Relaxed structures from a DFT study of the aqueous equilibrium [NbOF(OH)3(H2O)]⁻ ⇌ [NbOF(OH)4]²⁻ + H⁺

They can include metastable forms and fragments. Learned potentials proposed many of the starting structures.

A dissolved species (1 F, 4 H, 1 Nb and 5 O atoms, charge -2, singlet), relaxed in B3LYP-D4 in a continuum of water:
11
pbc="F F F"
Nb 0.074 0.143 0.441
F -0.677 -0.876 -1.292
O 1.938 0.033 -0.448
O 0.463 0.995 1.947
O 0.499 -1.719 1.093
O -1.906 0.025 0.923
O -0.2 1.801 -0.696
H 2.159 0.803 -0.991
H 0.441 -2.421 0.428
H -0.375 1.626 -1.632
H -2.416 -0.41 0.225

A dissolved species (1 F, 2 H, 1 Nb and 4 O atoms, charge -2, singlet), relaxed in B3LYP-D4 in a continuum of water:
8
pbc="F F F"
Nb 0.11 -0.542 -0.045
F -0.809 -2.123 0.826
O -0.132 -1.12 -1.732
O -1.304 0.415 1.126
O 1.765 -0.971 0.516
O 0.486 1.425 -0.517
H -1.28 1.378 1.026
H 1.163 1.538 -1.2

A dissolved species (1 F, 1 Nb and 3 O atoms, charge -2, singlet), relaxed in B3LYP-D4 in a continuum of water:
5
pbc="F F F"
Nb 0.008 0.003 -0.028
F -0.525 -0.179 1.868
O -1.139 -0.941 -1.078
O 1.694 -0.639 -0.253
O -0.038 1.756 -0.511

A dissolved species (1 F, 4 H, 1 Nb and 5 O atoms, charge -2, singlet), relaxed in B3LYP-D4 in a continuum of water:
11
pbc="F F F"
Nb 0.034 0.069 0.298
F -0.574 -0.995 -1.446
O 1.938 0.098 -0.523
O 0.346 0.951 1.804
O 0.568 -1.757 0.971
O -1.955 -0.2 0.706
O -0.324 1.706 -0.847
H 2.132 0.893 -1.038
H 0.551 -2.467 0.313
H -0.475 1.518 -1.784
H -2.242 0.185 1.546

A dissolved species (1 F, 2 H, 1 Nb and 4 O atoms, charge -2, singlet), relaxed in B3LYP-D4 in a continuum of water:
8
pbc="F F F"
Nb 0.086 -0.013 -0.192
F -0.463 1.964 -0.386
O 0.128 -1.5 0.83
O 0.875 -0.445 -1.74
O 1.528 0.926 0.932
O -1.937 -0.173 -0.524
H 2.058 0.308 1.455
H -2.275 -1.067 -0.374

A dissolved species (1 F, 2 H, 1 Nb and 4 O atoms, charge -2, singlet), relaxed in B3LYP-D4 in a continuum of water:
8
pbc="F F F"
Nb 0.511 -0.373 -0.061
F 1.396 -1.083 1.622
O -0.563 0.612 1.412
O 0.023 -2 -0.657
O 2.05 0.184 -0.81
O -0.637 0.747 -1.329
H -1.184 1.267 1.064
H -1.596 0.647 -1.241

A dissolved species (1 F, 4 H, 1 Nb and 5 O atoms, charge -2, singlet), relaxed in B3LYP-D4 in a continuum of water:
11
pbc="F F F"
Nb 0.116 0.28 -0.056
F -0.352 2.244 0.061
O -0.822 0.329 -1.878
O 1.758 0.411 -0.726
O -1.823 -0.055 0.746
O 0.712 0.466 1.896
O 0.16 -1.749 -0.004
H 1.651 0.662 2.022
H -2.14 -0.955 0.905
H 0.983 -2.139 -0.331
H -0.245 0.505 -2.635

A dissolved species (1 F, 2 H, 1 Nb and 4 O atoms, charge -2, singlet), relaxed in B3LYP-D4 in a continuum of water:
8
pbc="F F F"
Nb 0.272 -0.284 0.088
F 1.668 -0.316 -1.399
O -0.13 -2.031 -0.063
O -0.45 1.212 -1.149
O 1.477 -0.042 1.403
O -1.397 0.308 1.114
H 0.115 1.34 -1.924
H -1.555 -0.187 1.931

A dissolved species (1 F, 4 H, 1 Nb and 5 O atoms, charge -2, singlet), relaxed in B3LYP-D4 in a continuum of water:
11
pbc="F F F"
Nb -0.103 -0.033 -0.144
F 0.028 -0.581 1.896
O -0.412 0.48 -1.813
O -1.931 0.6 0.523
O 0.824 1.659 0.514
O 1.812 -0.794 -0.371
O -0.684 -1.954 -0.422
H 2.512 -0.153 -0.184
H -2.489 0.994 -0.163
H 0.99 2.324 -0.17
H -0.548 -2.543 0.334

A dissolved species with 12 outer waters (1 F, 28 H, 1 Nb and 17 O atoms, charge -2, singlet), relaxed in B3LYP-D4 in a continuum of water:
47
pbc="F F F"
Nb 1.421 -0.198 -0.19
F 0.977 -1.359 -2.016
O 3.271 -0.298 -0.899
O 1.806 0.569 1.365
O 1.312 -2.045 0.589
O -0.59 0.052 -0.124
O 1.282 1.464 -1.449
H 3.386 -0.522 -1.834
H 0.925 -2.746 0.03
H 0.374 1.795 -1.502
H -1.116 0.075 -0.957
O -0.125 -3.684 -1.359
H 0.194 -2.838 -1.75
H -1.028 -3.488 -1.02
O -2.008 -1.335 1.673
H -1.317 -1.814 2.191
H -1.479 -0.81 1.008
O -2.67 -3.112 -0.33
H -3.09 -3.903 0.04
H -2.501 -2.522 0.446
O 1.961 1.668 -4.022
H 1.804 2.592 -4.267
H 1.765 1.624 -3.042
O 0.635 0.23 3.865
H -0.295 0.523 3.763
H 1.055 0.405 2.991
O -0.032 -0.314 -4.196
H 0.378 -0.775 -3.421
H 0.566 0.454 -4.324
O 0.179 -2.411 3.016
H 0.366 -1.551 3.458
H 0.661 -2.329 2.151
O -1.366 2.382 1.142
H -1.729 2.001 1.969
H -1.069 1.581 0.641
O 2.417 3.792 -0.537
H 2.083 2.949 -0.932
H 2.022 3.764 0.361
O 1.172 3.212 1.941
H 0.231 3.065 1.681
H 1.543 2.308 1.837
O -2.092 0.259 -2.464
H -1.415 0.094 -3.168
H -2.717 -0.477 -2.541
O -2.096 0.822 3.363
H -2.825 0.843 4
H -2.226 0.006 2.817

A dissolved species with 12 outer waters (1 F, 28 H, 1 Nb and 17 O atoms, charge -2, singlet), relaxed in B3LYP-D4 in a continuum of water:
47
pbc="F F F"
Nb -0.415 0.004 -0.48
F -1.041 -1.393 -2.049
O 1.16 0.313 -1.668
O 0.122 0.984 0.913
O 0.282 -1.721 0.305
O -2.298 -0.265 0.202
O -1.287 1.431 -1.684
H 1.562 1.213 -1.635
H 0.173 -2.553 -0.2
H -2.242 1.511 -1.548
H -2.969 -0.604 -0.421
O -0.776 -2.181 2.855
H -0.407 -2.066 1.95
H -0.925 -1.257 3.153
O -1.023 3.441 1.485
H -1.921 3.077 1.622
H -0.503 2.622 1.319
O -0.236 -3.849 -1.56
H -0.617 -2.999 -1.892
H -1.002 -4.378 -1.294
O -3.689 -1.38 -2.097
H -2.711 -1.471 -2.204
H -4.011 -2.283 -1.961
O 2.59 2.028 1.317
H 1.689 1.621 1.257
H 2.505 2.722 1.987
O -3.183 1.602 1.909
H -2.934 0.904 1.239
H -4.144 1.544 2.008
O 3.433 -1.104 -1.16
H 2.604 -0.602 -1.369
H 3.324 -1.338 -0.211
O -0.358 3.915 -1.241
H -0.603 3.973 -0.293
H -0.712 3.017 -1.488
O 2.701 -1.69 1.486
H 2.898 -2.592 1.78
H 1.781 -1.738 1.112
O -1.002 0.584 3.425
H -1.885 0.909 3.153
H -0.473 0.736 2.61
O 2.235 2.892 -1.33
H 1.358 3.343 -1.283
H 2.455 2.691 -0.393
O 3.174 -3.437 -2.57
H 3.287 -2.594 -2.062
H 4.033 -3.584 -2.992
